Relaxed structures: Pnma TaVO5(010) on Pmn21 Cu2ZnSiS4(010)

1 cell of TaVO5(010) on 2 of Cu2ZnSiS4(010), with [001] along [100]; the film is strained by +4.8% and +2.6% in the plane and −3.2% along its normal. The learned potential PET-MAD placed the film on the substrate, for up to three pairs of terminations. DFT then relaxed up to 6 Å on each side of the interface, with the rest of the substrate held and the rest of the film rigid, and the same atoms of each slab alone.

The interface (24 Cu, 70 O, 48 S, 12 Si, 14 Ta, 14 V and 12 Zn atoms), relaxed in r2SCAN+rVV10:
194
Lattice="0 7.283 0 -12.1971 0 0 0 0 50.4" pbc="T T F"
S -11.485 1.728 6.521
S -5.386 1.728 6.521
S -11.483 5.562 6.52
S -5.385 5.562 6.52
Cu -9.411 1.819 7.211
Cu -3.312 1.819 7.211
Cu -9.411 5.462 7.214
Cu -3.313 5.462 7.214
S -8.183 0 7.54
S -2.085 0 7.54
Si -12.122 0.003 7.605
Si -6.023 0.003 7.605
Zn -12.063 3.647 7.743
Zn -5.965 3.647 7.743
S -8.345 3.641 7.882
S -2.246 3.641 7.882
S -11.442 0.004 9.655
Zn -9.102 0.002 9.7
S -5.343 0.004 9.655
Zn -3.004 0.002 9.7
S -11.239 3.643 9.924
Si -9.099 3.643 9.883
S -5.14 3.643 9.924
Si -3.001 3.643 9.883
Cu -6.104 1.79 10.839
Cu -0.006 1.79 10.839
Cu -6.105 5.499 10.837
Cu -0.006 5.499 10.837
S -8.369 1.901 10.902
S -2.27 1.901 10.902
S -8.369 5.387 10.9
S -2.27 5.387 10.9
S -11.426 1.729 13
S -5.328 1.729 13
Cu -9.166 1.84 13.043
Cu -3.067 1.84 13.043
Cu -9.166 5.443 13.043
Cu -3.067 5.443 13.043
S -11.426 5.554 13
S -5.328 5.554 13
Si -12.152 0 14.046
S -8.194 0 13.982
Si -6.053 0 14.046
S -2.095 0 13.982
Zn -12.16 3.642 14.165
S -8.395 3.642 14.213
Zn -6.061 3.642 14.165
S -2.297 3.642 14.213
S -11.445 0 16.06
Zn -9.11 0 16.108
S -5.346 0 16.06
Zn -3.012 0 16.108
Si -9.103 3.642 16.227
Si -3.004 3.642 16.227
S -11.243 3.642 16.291
S -5.144 3.642 16.291
Cu -6.117 1.802 17.23
Cu -0.018 1.802 17.23
Cu -6.117 5.481 17.23
Cu -0.018 5.481 17.23
S -8.377 1.912 17.273
S -2.279 1.912 17.273
S -8.377 5.37 17.273
S -2.279 5.37 17.273
S -11.391 1.764 19.343
S -5.309 1.743 19.363
S -5.306 5.521 19.37
S -11.378 5.575 19.352
Cu -3.049 1.864 19.456
Cu -9.08 1.978 19.494
Cu -9.069 5.322 19.512
Cu -3.033 5.387 19.474
S -8.172 0.016 20.31
Si -12.129 0.029 20.358
Si -6.028 7.275 20.374
S -2.084 7.279 20.382
Zn -6.243 3.637 20.481
Zn -12.063 3.675 20.542
S -2.229 3.604 20.713
S -8.472 3.639 20.874
S -11.423 0.051 22.352
S -5.258 7.259 22.383
Zn -9.075 0.053 22.456
Zn -2.919 7.172 22.54
S -5.121 3.614 22.569
S -11.354 3.722 22.728
Si -3.005 3.667 22.719
Cu -6.251 1.811 23.113
Cu -0.236 1.848 23.222
Cu -6.145 5.451 23.347
Si -9.297 3.742 23.442
Cu -0.134 5.557 23.554
S -8.31 5.611 23.73
S -8.305 1.82 23.829
S -2.371 1.863 23.875
S -2.354 5.346 23.861
O -9.832 3.733 25.058
O -11.587 6.538 25.084
O -5.533 5.114 25.182
O -4.504 2.712 26.116
V -11.757 0.153 26.417
O -1.26 0.736 26.422
O -10.631 1.485 26.411
V -5.644 4.085 26.414
Ta -9.154 2.801 26.515
O -7.321 3.526 26.512
Ta -2.958 1.642 26.567
O -3.81 0.34 27.55
O -8.264 1.241 27.55
O -2.256 2.971 27.664
O -11.389 6.357 27.723
O -9.875 3.92 27.784
O -5.125 5.057 27.765
V -7.963 0.465 29.013
O -6.259 0.017 29.066
V -1.857 3.923 29.123
Ta -10.581 5.197 29.09
O -2.775 5.36 29.112
O -8.959 6.322 29.1
Ta -4.521 6.431 29.05
O -0.182 4.256 29.161
O -3.729 0.414 30.304
O -8.364 1.526 30.263
O -2.297 2.905 30.38
O -9.862 3.981 30.406
O -5.209 5.152 30.411
O -11.375 6.482 30.401
V -11.738 0.188 31.723
O -1.249 0.644 31.716
Ta -3.026 1.497 31.721
O -10.716 1.592 31.722
O -4.695 2.701 31.722
Ta -9.123 2.836 31.72
O -7.349 3.692 31.721
V -5.637 4.136 31.723
O -3.766 0.345 33.062
O -8.348 1.481 33.072
O -2.3 2.875 33.059
O -9.876 3.998 33.05
O -5.24 5.096 33.068
O -11.402 6.515 33.073
O -6.292 0.048 34.399
V -8 0.505 34.406
V -1.904 3.838 34.402
O -0.191 4.286 34.404
Ta -10.617 5.139 34.402
O -2.851 5.269 34.4
O -9.024 6.387 34.398
Ta -4.514 6.477 34.402
O -3.772 0.347 35.743
O -2.301 2.877 35.743
O -9.86 3.98 35.731
O -5.236 5.099 35.745
O -8.336 1.462 35.757
O -11.386 6.497 35.751
V -11.738 0.188 37.085
O -1.249 0.644 37.078
Ta -3.026 1.497 37.084
O -10.716 1.592 37.084
O -4.695 2.701 37.085
Ta -9.123 2.836 37.082
O -7.349 3.692 37.083
V -5.637 4.136 37.086
O -3.766 0.345 38.424
O -8.348 1.481 38.434
O -2.3 2.875 38.421
O -9.876 3.998 38.413
O -5.24 5.096 38.43
O -11.402 6.515 38.435
O -2.691 5.397 39.539
O -8.929 6.311 39.543
V -1.784 3.981 39.566
O -0.116 4.224 39.566
V -7.936 0.409 39.682
Ta -4.518 6.381 39.735
O -6.227 7.247 39.703
Ta -10.569 5.239 39.811
O -3.692 0.402 41.04
O -2.159 3.103 41.057
O -11.482 6.453 41.071
O -8.256 1.074 41.185
O -9.814 4.285 41.243
O -4.872 5.131 41.183
O -10.745 1.762 41.845
O -7.043 3.351 41.82
Ta -2.876 1.704 42.016
Ta -8.983 2.747 42.081
V -11.718 0.419 42.312
V -5.534 3.969 42.384
O -1.33 0.946 42.721
O -4.258 2.642 42.855
O -11.136 7.131 43.649
O -5.797 4.76 43.71
O -8.999 2.814 43.794

The strained slab of Pnma TaVO5(010) alone (70 O, 14 Ta and 14 V atoms), relaxed in r2SCAN+rVV10:
98
Lattice="0 7.283 0 -12.1971 0 0 0 0 32" pbc="T T F"
O -8.958 2.85 6.625
O -5.795 4.801 6.717
O -11.08 7.157 6.769
O -4.236 2.672 7.566
O -1.249 0.985 7.756
V -5.5 3.981 8.018
V -11.66 0.443 8.11
Ta -8.931 2.754 8.332
Ta -2.857 1.696 8.382
O -10.689 1.781 8.595
O -6.991 3.348 8.618
O -8.195 1.034 9.14
O -9.746 4.304 9.159
O -4.837 5.135 9.23
O -3.683 0.363 9.305
O -11.428 6.475 9.351
O -2.218 3.047 9.467
Ta -10.522 5.243 10.582
V -7.894 0.42 10.674
Ta -4.472 6.385 10.653
O -6.191 7.236 10.703
O -0.083 4.26 10.804
V -1.755 4 10.88
O -2.66 5.429 10.894
O -8.91 6.336 10.88
O -8.282 1.565 11.842
O -3.72 0.439 11.921
O -9.814 3.931 11.923
O -5.197 5.082 11.964
O -11.37 6.512 12.006
O -2.206 2.97 12.107
V -11.74 0.193 13.315
O -1.251 0.648 13.308
Ta -3.029 1.502 13.313
O -10.718 1.597 13.314
O -4.697 2.705 13.314
Ta -9.126 2.84 13.312
O -7.351 3.696 13.312
V -5.639 4.141 13.315
O -9.878 4.002 14.642
O -3.768 0.35 14.653
O -8.35 1.486 14.664
O -2.303 2.879 14.651
O -5.242 5.101 14.659
O -11.404 6.52 14.665
O -6.294 0.053 15.991
V -8.002 0.509 15.998
V -1.906 3.842 15.994
O -0.194 4.29 15.996
Ta -10.619 5.143 15.994
O -2.853 5.274 15.992
O -9.026 6.392 15.99
Ta -4.516 6.482 15.994
O -3.774 0.352 17.335
O -8.339 1.467 17.349
O -2.303 2.881 17.335
O -9.863 3.985 17.323
O -5.238 5.104 17.337
O -11.388 6.501 17.343
V -11.74 0.193 18.677
O -1.251 0.648 18.67
Ta -3.029 1.502 18.676
O -10.718 1.597 18.676
O -4.697 2.705 18.677
Ta -9.126 2.84 18.674
O -7.351 3.696 18.675
V -5.639 4.141 18.678
O -3.768 0.35 20.016
O -8.35 1.486 20.026
O -2.303 2.879 20.013
O -9.878 4.002 20.004
O -5.242 5.101 20.022
O -11.404 6.52 20.027
O -2.693 5.402 21.131
O -8.931 6.315 21.135
V -1.786 3.985 21.158
O -0.118 4.229 21.158
V -7.938 0.414 21.273
Ta -4.52 6.386 21.327
O -6.23 7.252 21.295
Ta -10.571 5.243 21.403
O -3.694 0.407 22.632
O -2.161 3.107 22.648
O -11.484 6.458 22.662
O -8.258 1.078 22.777
O -9.816 4.289 22.834
O -4.874 5.135 22.775
O -10.747 1.767 23.436
O -7.045 3.356 23.412
Ta -2.878 1.708 23.608
Ta -8.986 2.752 23.673
V -11.72 0.423 23.904
V -5.536 3.974 23.976
O -1.332 0.95 24.312
O -4.26 2.647 24.447
O -11.138 7.136 25.241
O -5.8 4.764 25.302
O -9.002 2.818 25.386
